Relaxed structures from a DFT study of the etch step (*N)2SiF2 + HF(g) → (*N)SiF3 + *NH (HF breaking the Si-N back bond, with a neighbouring group of the surface as the proton's relay; once the site has reacted with 1 HF) on amorphous Si3N4 with 4.3 NH2 and 4.3 NH per nm²

They can include metastable forms, forms that only their symmetry keeps from distorting, and reference structures, such as a clean host or a free molecule. Many lattices were held, and may come from another functional. Learned potentials proposed many of the starting structures, and made any amorphous part.

A slab (3 F, 28 H, 45 N and 31 Si atoms), relaxed in r2SCAN+rVV10 with the first 39 atoms held:
107
Lattice="10.7284 0 0 0.5929 10.8538 0 0 0 25" pbc="T T F"
H 2.188 4.547 6
H 5.754 2.33 6.18
H 10.494 4.261 6.169
H 3.997 7.335 6.398
H 6.981 8.052 6.418
H 3.483 2.948 6.589
H 6.258 10.457 6.727
H 5.228 4.859 6.786
Si 1.007 4.577 6.898
H 1.956 8.568 7.009
H 10.335 1.802 7.179
N 3.734 6.919 7.282
Si 5.192 1.868 7.478
N 3.711 2.662 7.536
N 8.811 6.255 7.483
H 2.967 10.382 7.474
N 5.474 0.144 7.553
H 8.732 0.884 7.606
H 11.187 8.916 7.608
N 0.959 6.191 7.706
Si 7.428 7.49 7.714
N 8.138 0.096 7.828
Si 4.791 5.75 7.882
Si 2.231 7.385 7.867
N 10.335 8.554 8.019
N 1.193 3.546 8.275
Si 10.277 6.88 8.401
N 3.258 10.443 8.433
Si 10.619 2.415 8.501
N 6.178 6.616 8.522
Si 6.697 0.455 8.707
N 6.376 2.136 8.839
Si 2.889 3.427 8.774
Si 9.291 9.658 8.783
Si 8.696 4.95 8.914
N 7.897 8.588 8.904
N 9.094 3.269 8.985
N 3.942 4.813 9.137
N 2.371 7.853 9.543
N 0.544 1.137 9.545
Si 2.267 0.79 9.611
Si 3.484 9.248 9.628
Si 7.486 3.036 9.837
N 9.819 5.956 9.773
N 7.286 4.748 9.91
N 3.048 2.268 10.014
N 4.988 8.633 10.001
Si 6.644 8.923 10.04
Si 6.439 6.215 10.212
N 7.107 10.534 10.347
N 9.642 10.535 10.314
Si 3.944 5.11 10.832
N 3.429 10.558 10.803
Si 10.531 0.27 10.872
H 0.347 3.7 11.105
Si 2.005 7.033 11.149
N 7.058 7.602 11.098
N 5.05 6.292 11.246
Si 10.08 5.746 11.439
N 7.737 2.439 11.462
N 4.745 3.771 11.507
N 2.401 5.353 11.479
Si 8.428 10.335 11.514
Si 3.689 2.483 11.603
Si 4.715 7.952 11.62
N 0.969 9.714 11.606
N 10.294 4.045 11.657
N 0.386 7.092 11.682
N 3.053 8.039 12.141
N 4.747 1.267 12.213
N 10.53 1.398 12.222
Si 4.387 10.714 12.247
Si 9.364 2.727 12.253
H 5.126 4.05 12.403
Si 10.661 8.577 12.398
N 8.981 8.872 12.379
Si 6.432 1.756 12.537
Si 7.943 7.524 12.539
N 8.819 6.067 12.565
N 5.269 9.294 12.594
N 2.353 2.812 12.695
Si 2.146 9.393 12.821
N 7.393 0.389 12.905
H 8.288 5.27 12.891
Si 1.337 1.48 13.114
N 2.336 0.039 13.291
Si 2.315 4.51 13.277
H 5.817 9.168 13.439
F 3.732 5.196 13.687
F 1.003 5.357 13.674
H 7.909 10.686 13.745
N 6.215 2.792 13.909
N 9.129 3.083 13.949
N 0.886 8.798 13.863
H 6.646 3.702 13.965
N 6.999 7.605 13.996
H 6.189 6.998 14.072
H 9.344 4.039 14.213
H 5.288 2.824 14.314
H 8.302 2.744 14.428
H 1.038 8.019 14.492
H 10.5 2.234 14.707
N 0.73 1.793 14.81
H 7.544 7.516 14.846
F 2.263 3.899 14.909
H 1.363 2.492 15.239
H 0.681 0.929 15.344

A slab (3 F, 28 H, 45 N and 31 Si atoms), relaxed in r2SCAN+rVV10 with the first 39 atoms held:
107
Lattice="10.7284 0 0 0.5929 10.8538 0 0 0 25" pbc="T T F"
H 2.188 4.547 6
H 5.754 2.33 6.18
H 10.494 4.261 6.169
H 3.997 7.335 6.398
H 6.981 8.052 6.418
H 3.483 2.948 6.589
H 6.258 10.457 6.727
H 5.228 4.859 6.786
Si 1.007 4.577 6.898
H 1.956 8.568 7.009
H 10.335 1.802 7.179
N 3.734 6.919 7.282
Si 5.192 1.868 7.478
N 3.711 2.662 7.536
N 8.811 6.255 7.483
H 2.967 10.382 7.474
N 5.474 0.144 7.553
H 8.732 0.884 7.606
H 11.187 8.916 7.608
N 0.959 6.191 7.706
Si 7.428 7.49 7.714
N 8.138 0.096 7.828
Si 4.791 5.75 7.882
Si 2.231 7.385 7.867
N 10.335 8.554 8.019
N 1.193 3.546 8.275
Si 10.277 6.88 8.401
N 3.258 10.443 8.433
Si 10.619 2.415 8.501
N 6.178 6.616 8.522
Si 6.697 0.455 8.707
N 6.376 2.136 8.839
Si 2.889 3.427 8.774
Si 9.291 9.658 8.783
Si 8.696 4.95 8.914
N 7.897 8.588 8.904
N 9.094 3.269 8.985
N 3.942 4.813 9.137
N 2.371 7.853 9.543
N 0.551 1.139 9.536
Si 2.276 0.796 9.61
Si 3.487 9.252 9.629
Si 7.485 3.036 9.839
N 9.815 5.96 9.775
N 7.285 4.749 9.909
N 3.059 2.272 10.014
N 4.992 8.63 9.994
Si 6.645 8.924 10.04
Si 6.435 6.213 10.215
N 7.109 10.535 10.345
N 9.643 10.541 10.307
Si 3.948 5.093 10.833
N 3.441 10.563 10.798
Si 10.531 0.278 10.861
H 0.342 3.723 11.109
N 7.049 7.602 11.105
Si 2.007 7.054 11.153
N 5.038 6.29 11.253
Si 10.065 5.765 11.44
N 7.747 2.445 11.462
N 4.749 3.768 11.516
N 2.399 5.349 11.487
Si 8.432 10.345 11.51
Si 3.688 2.478 11.62
Si 4.722 7.958 11.614
N 0.973 9.719 11.589
N 10.322 4.076 11.701
N 0.387 7.095 11.689
N 3.061 8.057 12.123
N 4.763 1.264 12.208
N 10.526 1.408 12.201
Si 4.397 10.717 12.243
Si 9.369 2.736 12.264
H 5.085 4.054 12.429
Si 10.664 8.592 12.396
N 8.982 8.879 12.367
Si 6.438 1.762 12.537
Si 7.94 7.537 12.545
N 8.814 6.082 12.571
N 5.278 9.295 12.59
N 2.355 2.795 12.684
Si 2.152 9.406 12.809
N 7.402 0.397 12.903
H 8.375 5.289 13.017
Si 1.345 1.487 13.091
Si 2.18 4.602 13.198
N 2.35 0.038 13.281
H 5.831 9.174 13.432
H 7.907 10.686 13.737
F 1.798 6.092 13.809
N 6.224 2.799 13.91
H 6.642 3.718 13.92
N 0.885 8.832 13.86
N 9.109 3.052 13.957
F 3.624 4.595 13.973
N 7.018 7.636 14.015
H 6.212 7.029 14.118
H 5.277 2.867 14.265
H 9.472 3.935 14.296
F 1.023 4.032 14.26
H 8.252 2.773 14.418
H 1.059 8.03 14.456
H 10.442 2.092 14.696
N 0.615 1.544 14.787
H 7.582 7.567 14.854
H 0.416 0.579 15.06
H 1.222 1.986 15.472

A slab (3 F, 28 H, 45 N and 31 Si atoms), relaxed in r2SCAN+rVV10 with the first 39 atoms held:
107
Lattice="10.7284 0 0 0.5929 10.8538 0 0 0 25" pbc="T T F"
H 2.188 4.547 6
H 5.754 2.33 6.18
H 10.494 4.261 6.169
H 3.997 7.335 6.398
H 6.981 8.052 6.418
H 3.483 2.948 6.589
H 6.258 10.457 6.727
H 5.228 4.859 6.786
Si 1.007 4.577 6.898
H 1.956 8.568 7.009
H 10.335 1.802 7.179
N 3.734 6.919 7.282
Si 5.192 1.868 7.478
N 3.711 2.662 7.536
N 8.811 6.255 7.483
H 2.967 10.382 7.474
N 5.474 0.144 7.553
H 8.732 0.884 7.606
H 11.187 8.916 7.608
N 0.959 6.191 7.706
Si 7.428 7.49 7.714
N 8.138 0.096 7.828
Si 4.791 5.75 7.882
Si 2.231 7.385 7.867
N 10.335 8.554 8.019
N 1.193 3.546 8.275
Si 10.277 6.88 8.401
N 3.258 10.443 8.433
Si 10.619 2.415 8.501
N 6.178 6.616 8.522
Si 6.697 0.455 8.707
N 6.376 2.136 8.839
Si 2.889 3.427 8.774
Si 9.291 9.658 8.783
Si 8.696 4.95 8.914
N 7.897 8.588 8.904
N 9.094 3.269 8.985
N 3.942 4.813 9.137
N 2.371 7.853 9.543
N 0.535 1.123 9.539
Si 2.254 0.794 9.615
Si 3.501 9.269 9.642
Si 7.498 3.021 9.842
N 9.813 5.978 9.782
N 7.284 4.735 9.9
N 3.005 2.289 10.033
N 4.998 8.624 9.988
Si 6.655 8.921 10.045
Si 6.462 6.204 10.212
N 7.122 10.53 10.344
N 9.661 10.5 10.31
Si 3.988 5.088 10.844
N 3.445 10.58 10.805
Si 10.546 0.236 10.881
Si 2.001 7.147 11.109
N 7.068 7.59 11.094
H 0.427 3.67 11.161
N 5.075 6.276 11.257
N 7.762 2.392 11.442
Si 10.071 5.707 11.439
N 4.699 3.738 11.531
Si 8.447 10.316 11.509
Si 3.699 2.407 11.61
N 10.317 4.016 11.619
N 2.478 5.486 11.566
Si 4.753 7.948 11.607
N 0.988 9.652 11.596
N 0.427 7.022 11.768
N 3.086 8.075 12.091
N 4.794 1.221 12.204
N 10.531 1.344 12.229
Si 9.389 2.703 12.251
Si 4.393 10.681 12.276
H 5.195 3.94 12.397
Si 10.652 8.555 12.418
N 8.981 8.838 12.357
Si 6.469 1.716 12.537
N 8.791 6.017 12.532
Si 7.951 7.482 12.541
N 5.321 9.27 12.575
N 2.395 2.538 12.761
N 7.436 0.356 12.911
Si 2.15 9.347 12.862
H 8.604 5.293 13.22
Si 1.264 1.31 13.256
Si 2.346 5.302 13.278
H 5.841 9.123 13.435
N 2.975 10.758 13.351
H 2.875 2.738 13.641
H 7.929 10.634 13.736
N 6.229 2.83 13.812
N 9.042 3.185 13.879
F 3.613 4.581 13.942
F 1.032 4.677 13.888
N 0.84 8.82 13.871
N 7.045 7.602 14.019
H 6.952 3.455 14.135
F 2.424 6.615 14.172
H 6.325 6.903 14.173
H 9.909 3.45 14.341
H 5.415 2.794 14.402
H 8.597 2.475 14.451
H 0.947 8.134 14.603
H 7.629 7.635 14.848
N 0.734 1.621 14.861
H 10.541 1.257 15.066
H 1.37 1.276 15.571

A slab (3 F, 28 H, 45 N and 31 Si atoms), relaxed in r2SCAN+rVV10 with the first 39 atoms held:
107
Lattice="10.7284 0 0 0.5929 10.8538 0 0 0 25" pbc="T T F"
H 2.188 4.547 6
H 5.754 2.33 6.18
H 10.494 4.261 6.169
H 3.997 7.335 6.398
H 6.981 8.052 6.418
H 3.483 2.948 6.589
H 6.258 10.457 6.727
H 5.228 4.859 6.786
Si 1.007 4.577 6.898
H 1.956 8.568 7.009
H 10.335 1.802 7.179
N 3.734 6.919 7.282
Si 5.192 1.868 7.478
N 3.711 2.662 7.536
N 8.811 6.255 7.483
H 2.967 10.382 7.474
N 5.474 0.144 7.553
H 8.732 0.884 7.606
H 11.187 8.916 7.608
N 0.959 6.191 7.706
Si 7.428 7.49 7.714
N 8.138 0.096 7.828
Si 4.791 5.75 7.882
Si 2.231 7.385 7.867
N 10.335 8.554 8.019
N 1.193 3.546 8.275
Si 10.277 6.88 8.401
N 3.258 10.443 8.433
Si 10.619 2.415 8.501
N 6.178 6.616 8.522
Si 6.697 0.455 8.707
N 6.376 2.136 8.839
Si 2.889 3.427 8.774
Si 9.291 9.658 8.783
Si 8.696 4.95 8.914
N 7.897 8.588 8.904
N 9.094 3.269 8.985
N 3.942 4.813 9.137
N 2.371 7.853 9.543
Si 2.27 0.798 9.622
N 0.549 1.158 9.573
Si 3.49 9.259 9.631
Si 7.483 3.035 9.847
N 9.818 5.966 9.774
N 7.284 4.75 9.911
N 3.055 2.285 10.033
N 4.989 8.636 9.99
Si 6.641 8.926 10.042
Si 6.441 6.221 10.219
N 7.121 10.535 10.34
N 9.664 10.537 10.302
Si 3.967 5.104 10.812
N 3.438 10.563 10.801
Si 10.539 0.276 10.909
H 10.884 3.678 10.873
Si 1.992 7.084 11.131
N 7.029 7.614 11.124
N 5.027 6.302 11.217
N 2.387 5.372 11.412
Si 10.038 5.735 11.445
N 7.71 2.432 11.472
Si 8.456 10.3 11.491
Si 3.687 2.47 11.639
N 4.697 3.797 11.599
N 10.271 4.028 11.603
Si 4.731 7.956 11.621
N 0.982 9.692 11.608
N 0.401 7.039 11.742
N 3.057 8.032 12.139
N 4.749 1.259 12.211
N 10.503 1.38 12.278
Si 9.353 2.724 12.302
N 9.016 8.85 12.334
Si 4.374 10.705 12.262
H 5.12 4.169 12.45
Si 10.681 8.558 12.412
Si 6.447 1.671 12.511
N 8.784 6.055 12.554
Si 7.956 7.536 12.558
N 5.263 9.293 12.597
N 2.33 2.781 12.721
H 8.131 5.319 12.812
Si 2.155 9.396 12.845
N 7.38 0.308 12.879
Si 2.187 4.495 12.91
N 2.345 0.029 13.295
Si 1.288 1.475 13.253
H 5.843 9.129 13.42
F 6.417 4.982 13.686
H 7.986 10.646 13.746
F 0.948 4.922 13.802
H 6.302 3.872 13.879
F 3.379 4.947 13.883
N 0.891 8.793 13.872
N 6.278 2.608 14.019
N 8.994 3.067 13.953
N 7.081 7.742 14.036
H 8.725 4.03 14.132
H 6.539 6.915 14.286
H 7.157 2.493 14.541
H 9.836 2.879 14.507
H 1.03 8.052 14.547
H 5.466 2.325 14.559
H 7.701 7.947 14.813
N 0.762 1.841 14.854
H 0.238 1.085 15.284
H 1.505 2.112 15.487

A slab (3 F, 28 H, 45 N and 31 Si atoms), relaxed in r2SCAN+rVV10 with the first 39 atoms held:
107
Lattice="10.7284 0 0 0.5929 10.8538 0 0 0 25" pbc="T T F"
H 2.188 4.547 6
H 5.754 2.33 6.18
H 10.494 4.261 6.169
H 3.997 7.335 6.398
H 6.981 8.052 6.418
H 3.483 2.948 6.589
H 6.258 10.457 6.727
H 5.228 4.859 6.786
Si 1.007 4.577 6.898
H 1.956 8.568 7.009
H 10.335 1.802 7.179
N 3.734 6.919 7.282
Si 5.192 1.868 7.478
N 3.711 2.662 7.536
N 8.811 6.255 7.483
H 2.967 10.382 7.474
N 5.474 0.144 7.553
H 8.732 0.884 7.606
H 11.187 8.916 7.608
N 0.959 6.191 7.706
Si 7.428 7.49 7.714
N 8.138 0.096 7.828
Si 4.791 5.75 7.882
Si 2.231 7.385 7.867
N 10.335 8.554 8.019
N 1.193 3.546 8.275
Si 10.277 6.88 8.401
N 3.258 10.443 8.433
Si 10.619 2.415 8.501
N 6.178 6.616 8.522
Si 6.697 0.455 8.707
N 6.376 2.136 8.839
Si 2.889 3.427 8.774
Si 9.291 9.658 8.783
Si 8.696 4.95 8.914
N 7.897 8.588 8.904
N 9.094 3.269 8.985
N 3.942 4.813 9.137
N 2.371 7.853 9.543
Si 2.258 0.789 9.621
N 0.539 1.146 9.563
Si 3.497 9.257 9.63
Si 7.486 3.032 9.838
N 9.808 5.972 9.778
N 7.279 4.745 9.896
N 3.042 2.277 10.023
N 4.992 8.621 10
Si 6.649 8.922 10.049
Si 6.455 6.219 10.22
N 7.114 10.534 10.349
N 9.652 10.521 10.313
Si 3.976 5.113 10.811
N 3.436 10.557 10.8
Si 10.528 0.271 10.907
H 0.235 3.683 10.941
Si 1.991 7.094 11.133
N 7.067 7.602 11.109
N 5.055 6.293 11.259
N 7.721 2.426 11.448
N 2.4 5.383 11.419
Si 10.046 5.74 11.441
Si 8.442 10.313 11.518
Si 3.677 2.453 11.62
N 4.696 3.779 11.558
N 10.305 4.04 11.627
Si 4.719 7.959 11.629
N 0.971 9.691 11.615
N 0.401 7.048 11.735
N 3.053 8.036 12.147
N 4.745 1.256 12.206
N 10.499 1.391 12.255
Si 9.348 2.738 12.271
Si 4.368 10.708 12.266
H 5.126 4.069 12.427
Si 10.664 8.56 12.425
N 8.992 8.854 12.374
Si 6.436 1.715 12.513
N 8.771 6.034 12.54
Si 7.949 7.509 12.563
N 5.265 9.293 12.598
N 2.334 2.782 12.71
N 7.378 0.354 12.892
Si 2.21 4.491 12.91
Si 2.143 9.404 12.855
H 8.603 5.316 13.24
N 2.338 0.037 13.293
Si 1.27 1.484 13.254
H 5.844 9.162 13.423
F 1 4.959 13.821
H 8.04 10.772 13.801
N 6.222 2.706 13.948
N 8.983 3.269 13.875
F 3.44 4.92 13.863
N 0.884 8.793 13.876
H 6.838 3.509 14.048
N 7.047 7.662 14.031
H 5.267 2.933 14.202
H 9.851 3.585 14.306
H 6.372 6.945 14.268
H 8.617 2.559 14.505
H 1.012 8.081 14.582
N 0.739 1.889 14.829
H 7.598 7.881 14.852
H 6.824 1.811 15.114
H 10.68 1.357 15.179
H 1.461 1.91 15.538
F 7.361 1.274 15.745

A slab (3 F, 28 H, 45 N and 31 Si atoms), relaxed in r2SCAN+rVV10 with the first 39 atoms held:
107
Lattice="10.7284 0 0 0.5929 10.8538 0 0 0 25" pbc="T T F"
H 2.188 4.547 6
H 5.754 2.33 6.18
H 10.494 4.261 6.169
H 3.997 7.335 6.398
H 6.981 8.052 6.418
H 3.483 2.948 6.589
H 6.258 10.457 6.727
H 5.228 4.859 6.786
Si 1.007 4.577 6.898
H 1.956 8.568 7.009
H 10.335 1.802 7.179
N 3.734 6.919 7.282
Si 5.192 1.868 7.478
N 3.711 2.662 7.536
N 8.811 6.255 7.483
H 2.967 10.382 7.474
N 5.474 0.144 7.553
H 8.732 0.884 7.606
H 11.187 8.916 7.608
N 0.959 6.191 7.706
Si 7.428 7.49 7.714
N 8.138 0.096 7.828
Si 4.791 5.75 7.882
Si 2.231 7.385 7.867
N 10.335 8.554 8.019
N 1.193 3.546 8.275
Si 10.277 6.88 8.401
N 3.258 10.443 8.433
Si 10.619 2.415 8.501
N 6.178 6.616 8.522
Si 6.697 0.455 8.707
N 6.376 2.136 8.839
Si 2.889 3.427 8.774
Si 9.291 9.658 8.783
Si 8.696 4.95 8.914
N 7.897 8.588 8.904
N 9.094 3.269 8.985
N 3.942 4.813 9.137
N 2.371 7.853 9.543
Si 2.259 0.789 9.618
N 0.54 1.147 9.566
Si 3.495 9.258 9.63
Si 7.488 3.026 9.849
N 9.811 5.972 9.778
N 7.283 4.743 9.906
N 3.051 2.267 10.009
N 4.99 8.627 10.001
Si 6.649 8.921 10.047
Si 6.451 6.215 10.218
N 7.111 10.531 10.345
N 9.649 10.532 10.318
Si 3.975 5.113 10.814
N 3.43 10.556 10.803
Si 10.529 0.272 10.907
H 0.235 3.691 10.946
Si 1.984 7.093 11.129
N 7.066 7.598 11.102
N 5.049 6.299 11.254
N 2.388 5.387 11.407
Si 10.044 5.743 11.442
N 7.739 2.412 11.46
Si 8.432 10.335 11.517
Si 3.694 2.45 11.602
N 4.683 3.786 11.554
N 10.294 4.043 11.625
Si 4.713 7.959 11.624
N 0.963 9.688 11.612
N 0.396 7.052 11.743
N 3.048 8.033 12.145
N 4.754 1.252 12.198
N 10.517 1.39 12.268
Si 9.358 2.728 12.266
Si 4.378 10.71 12.263
H 5.157 3.984 12.437
Si 10.652 8.566 12.426
N 8.978 8.863 12.377
Si 6.435 1.744 12.569
N 8.791 6.053 12.562
Si 7.938 7.514 12.557
N 5.268 9.289 12.596
N 2.325 2.786 12.66
Si 2.139 9.396 12.841
N 7.397 0.373 12.914
Si 2.23 4.486 12.894
H 8.467 5.285 13.14
Si 1.317 1.475 13.226
N 2.335 0.021 13.291
H 5.793 9.141 13.454
H 7.907 10.663 13.749
N 6.143 2.829 13.848
F 0.994 4.861 13.835
F 3.424 4.966 13.846
N 9.017 3.259 13.88
N 0.88 8.8 13.877
N 7.014 7.631 14.02
H 6.867 3.405 14.245
H 6.303 6.924 14.18
H 9.762 3.828 14.264
H 5.323 2.711 14.435
H 8.723 2.562 14.552
H 1.018 8.069 14.564
N 1.068 1.788 14.925
H 7.578 7.706 14.859
H 0.506 2.59 15.182
H 0.726 0.975 15.428
H 2.643 2.046 15.397
F 3.578 2.206 15.622

A slab (3 F, 28 H, 45 N and 31 Si atoms), relaxed in r2SCAN+rVV10 with the first 39 atoms held:
107
Lattice="10.7284 0 0 0.5929 10.8538 0 0 0 25" pbc="T T F"
H 2.188 4.547 6
H 5.754 2.33 6.18
H 10.494 4.261 6.169
H 3.997 7.335 6.398
H 6.981 8.052 6.418
H 3.483 2.948 6.589
H 6.258 10.457 6.727
H 5.228 4.859 6.786
Si 1.007 4.577 6.898
H 1.956 8.568 7.009
H 10.335 1.802 7.179
N 3.734 6.919 7.282
Si 5.192 1.868 7.478
N 3.711 2.662 7.536
N 8.811 6.255 7.483
H 2.967 10.382 7.474
N 5.474 0.144 7.553
H 8.732 0.884 7.606
H 11.187 8.916 7.608
N 0.959 6.191 7.706
Si 7.428 7.49 7.714
N 8.138 0.096 7.828
Si 4.791 5.75 7.882
Si 2.231 7.385 7.867
N 10.335 8.554 8.019
N 1.193 3.546 8.275
Si 10.277 6.88 8.401
N 3.258 10.443 8.433
Si 10.619 2.415 8.501
N 6.178 6.616 8.522
Si 6.697 0.455 8.707
N 6.376 2.136 8.839
Si 2.889 3.427 8.774
Si 9.291 9.658 8.783
Si 8.696 4.95 8.914
N 7.897 8.588 8.904
N 9.094 3.269 8.985
N 3.942 4.813 9.137
N 2.371 7.853 9.543
N 0.534 1.123 9.539
Si 2.253 0.794 9.616
Si 3.502 9.269 9.642
Si 7.498 3.021 9.842
N 9.813 5.978 9.782
N 7.284 4.735 9.899
N 3.005 2.289 10.034
N 4.998 8.624 9.988
Si 6.656 8.921 10.045
Si 6.463 6.204 10.213
N 7.123 10.53 10.344
N 9.661 10.5 10.31
Si 3.988 5.089 10.844
N 3.445 10.581 10.806
Si 10.545 0.236 10.882
Si 2.001 7.147 11.11
N 7.071 7.59 11.093
H 0.423 3.669 11.156
N 5.075 6.276 11.258
N 7.762 2.393 11.442
Si 10.069 5.708 11.438
N 4.699 3.738 11.531
Si 8.446 10.316 11.51
Si 3.698 2.407 11.61
N 10.317 4.017 11.619
N 2.478 5.484 11.566
Si 4.751 7.948 11.607
N 0.988 9.653 11.597
N 0.426 7.022 11.767
N 3.085 8.075 12.092
N 4.794 1.221 12.203
N 10.53 1.346 12.228
Si 9.388 2.705 12.25
Si 4.394 10.681 12.275
H 5.196 3.943 12.395
Si 10.652 8.556 12.418
N 8.981 8.839 12.358
Si 6.468 1.716 12.538
N 8.788 6.015 12.53
Si 7.952 7.484 12.541
N 5.323 9.271 12.572
N 2.394 2.538 12.761
N 7.435 0.357 12.911
Si 2.151 9.347 12.863
H 8.607 5.294 13.222
Si 1.262 1.308 13.257
Si 2.344 5.295 13.277
H 5.84 9.118 13.433
N 2.975 10.758 13.351
H 2.873 2.734 13.643
H 7.933 10.64 13.739
N 6.229 2.823 13.819
N 9.041 3.193 13.877
F 3.612 4.577 13.944
F 1.029 4.673 13.888
N 0.842 8.818 13.871
N 7.049 7.607 14.021
H 6.938 3.469 14.13
F 2.42 6.61 14.169
H 6.354 6.89 14.199
H 9.903 3.476 14.337
H 5.397 2.812 14.386
H 8.591 2.496 14.46
H 0.948 8.131 14.602
H 7.634 7.69 14.845
N 0.738 1.612 14.864
H 10.521 1.311 15.058
H 1.346 1.213 15.568

A slab (3 F, 28 H, 45 N and 31 Si atoms), relaxed in r2SCAN+rVV10 with the first 39 atoms held:
107
Lattice="10.7284 0 0 0.5929 10.8538 0 0 0 25" pbc="T T F"
H 2.188 4.547 6
H 5.754 2.33 6.18
H 10.494 4.261 6.169
H 3.997 7.335 6.398
H 6.981 8.052 6.418
H 3.483 2.948 6.589
H 6.258 10.457 6.727
H 5.228 4.859 6.786
Si 1.007 4.577 6.898
H 1.956 8.568 7.009
H 10.335 1.802 7.179
N 3.734 6.919 7.282
Si 5.192 1.868 7.478
N 3.711 2.662 7.536
N 8.811 6.255 7.483
H 2.967 10.382 7.474
N 5.474 0.144 7.553
H 8.732 0.884 7.606
H 11.187 8.916 7.608
N 0.959 6.191 7.706
Si 7.428 7.49 7.714
N 8.138 0.096 7.828
Si 4.791 5.75 7.882
Si 2.231 7.385 7.867
N 10.335 8.554 8.019
N 1.193 3.546 8.275
Si 10.277 6.88 8.401
N 3.258 10.443 8.433
Si 10.619 2.415 8.501
N 6.178 6.616 8.522
Si 6.697 0.455 8.707
N 6.376 2.136 8.839
Si 2.889 3.427 8.774
Si 9.291 9.658 8.783
Si 8.696 4.95 8.914
N 7.897 8.588 8.904
N 9.094 3.269 8.985
N 3.942 4.813 9.137
N 2.371 7.853 9.543
Si 2.254 0.79 9.631
N 0.536 1.142 9.567
Si 3.495 9.266 9.623
N 9.82 5.952 9.779
Si 7.489 3.021 9.851
N 7.288 4.74 9.899
N 3.046 2.268 10.009
N 4.981 8.616 9.989
Si 6.642 8.94 10.031
Si 6.466 6.202 10.217
N 7.106 10.542 10.331
N 9.651 10.52 10.307
Si 3.978 5.084 10.829
N 3.419 10.535 10.817
Si 10.529 0.256 10.903
H 0.334 3.664 11.117
Si 1.959 7.135 11.069
N 6.983 7.638 11.142
N 5.089 6.246 11.252
N 7.724 2.402 11.456
N 4.684 3.732 11.53
Si 10.055 5.717 11.454
Si 8.426 10.349 11.504
Si 3.653 2.422 11.636
N 2.542 5.567 11.593
Si 4.83 7.928 11.609
N 1.003 9.652 11.569
N 10.319 4.026 11.709
N 11.109 7.062 11.693
N 4.732 1.22 12.214
N 3.03 7.929 12.24
N 10.454 1.321 12.281
Si 9.336 2.701 12.297
N 8.97 8.866 12.315
Si 4.352 10.684 12.291
H 5.099 3.975 12.425
Si 10.633 8.572 12.375
N 8.763 6.053 12.528
Si 6.405 1.73 12.553
H 1.875 3.456 12.639
Si 7.94 7.53 12.565
N 5.258 9.273 12.6
N 2.302 2.533 12.689
N 7.366 0.36 12.904
Si 2.107 9.37 12.885
H 8.552 5.321 13.203
Si 1.237 1.351 13.288
Si 3.031 6.126 13.261
H 5.814 9.145 13.443
N 2.929 10.787 13.353
H 7.876 10.645 13.735
F 3.468 4.674 13.842
N 6.15 2.781 13.877
N 8.948 3.217 13.9
N 0.781 8.853 13.857
F 4.316 6.805 14.027
H 6.777 3.53 14.126
N 7.094 7.716 14.055
F 1.765 6.352 14.197
H 5.227 2.878 14.273
H 6.311 7.11 14.276
H 9.821 3.368 14.406
H 8.41 2.555 14.45
H 0.848 8.185 14.61
N 0.687 1.779 14.855
H 7.703 7.781 14.862
H 10.669 1.203 15.226
H 1.421 1.857 15.549

A slab (3 F, 28 H, 45 N and 31 Si atoms), relaxed in r2SCAN+rVV10 with the first 39 atoms held:
107
Lattice="10.7284 0 0 0.5929 10.8538 0 0 0 25" pbc="T T F"
H 2.188 4.547 6
H 5.754 2.33 6.18
H 10.494 4.261 6.169
H 3.997 7.335 6.398
H 6.981 8.052 6.418
H 3.483 2.948 6.589
H 6.258 10.457 6.727
H 5.228 4.859 6.786
Si 1.007 4.577 6.898
H 1.956 8.568 7.009
H 10.335 1.802 7.179
N 3.734 6.919 7.282
Si 5.192 1.868 7.478
N 3.711 2.662 7.536
N 8.811 6.255 7.483
H 2.967 10.382 7.474
N 5.474 0.144 7.553
H 8.732 0.884 7.606
H 11.187 8.916 7.608
N 0.959 6.191 7.706
Si 7.428 7.49 7.714
N 8.138 0.096 7.828
Si 4.791 5.75 7.882
Si 2.231 7.385 7.867
N 10.335 8.554 8.019
N 1.193 3.546 8.275
Si 10.277 6.88 8.401
N 3.258 10.443 8.433
Si 10.619 2.415 8.501
N 6.178 6.616 8.522
Si 6.697 0.455 8.707
N 6.376 2.136 8.839
Si 2.889 3.427 8.774
Si 9.291 9.658 8.783
Si 8.696 4.95 8.914
N 7.897 8.588 8.904
N 9.094 3.269 8.985
N 3.942 4.813 9.137
N 2.371 7.853 9.543
Si 2.261 0.796 9.62
N 0.539 1.152 9.576
Si 3.501 9.27 9.643
Si 7.487 3.022 9.849
N 9.823 5.965 9.783
N 7.287 4.739 9.903
N 3.063 2.272 9.992
N 4.998 8.62 9.989
Si 6.654 8.924 10.045
Si 6.464 6.21 10.215
N 7.114 10.535 10.343
N 9.654 10.506 10.309
H 10.857 3.663 10.828
Si 3.997 5.09 10.845
N 3.44 10.574 10.808
Si 10.53 0.245 10.903
Si 2.003 7.149 11.114
N 7.071 7.596 11.1
N 5.08 6.278 11.263
N 7.73 2.39 11.45
Si 10.065 5.709 11.448
N 4.696 3.731 11.528
Si 8.437 10.327 11.513
Si 3.678 2.407 11.604
N 10.292 3.998 11.604
N 2.499 5.491 11.597
Si 4.752 7.954 11.611
N 0.985 9.654 11.594
N 0.427 7.023 11.764
H 1.604 3.175 12.117
N 3.082 8.082 12.097
N 4.743 1.235 12.248
N 10.46 1.311 12.281
Si 9.347 2.69 12.273
Si 4.369 10.684 12.287
H 5.157 3.942 12.409
Si 10.651 8.556 12.416
N 8.983 8.849 12.358
Si 7.955 7.494 12.549
Si 6.432 1.72 12.557
N 2.251 2.529 12.572
N 8.806 6.035 12.557
N 5.306 9.279 12.583
N 7.39 0.352 12.91
Si 2.143 9.36 12.863
H 8.592 5.291 13.219
Si 1.249 1.324 13.276
Si 2.41 5.334 13.319
H 5.857 9.144 13.425
N 2.953 10.779 13.36
H 7.918 10.65 13.751
N 6.208 2.8 13.86
N 9.012 3.242 13.878
F 3.628 4.528 13.949
F 1.061 4.734 13.874
N 0.841 8.814 13.871
N 7.045 7.626 14.023
H 6.875 3.509 14.123
F 2.527 6.631 14.226
H 6.319 6.936 14.185
H 5.317 2.872 14.324
H 9.904 3.414 14.342
H 8.529 2.558 14.452
H 0.951 8.129 14.603
N 0.722 1.748 14.854
H 7.626 7.67 14.853
H 10.757 1.118 15.243
H 1.473 1.853 15.526
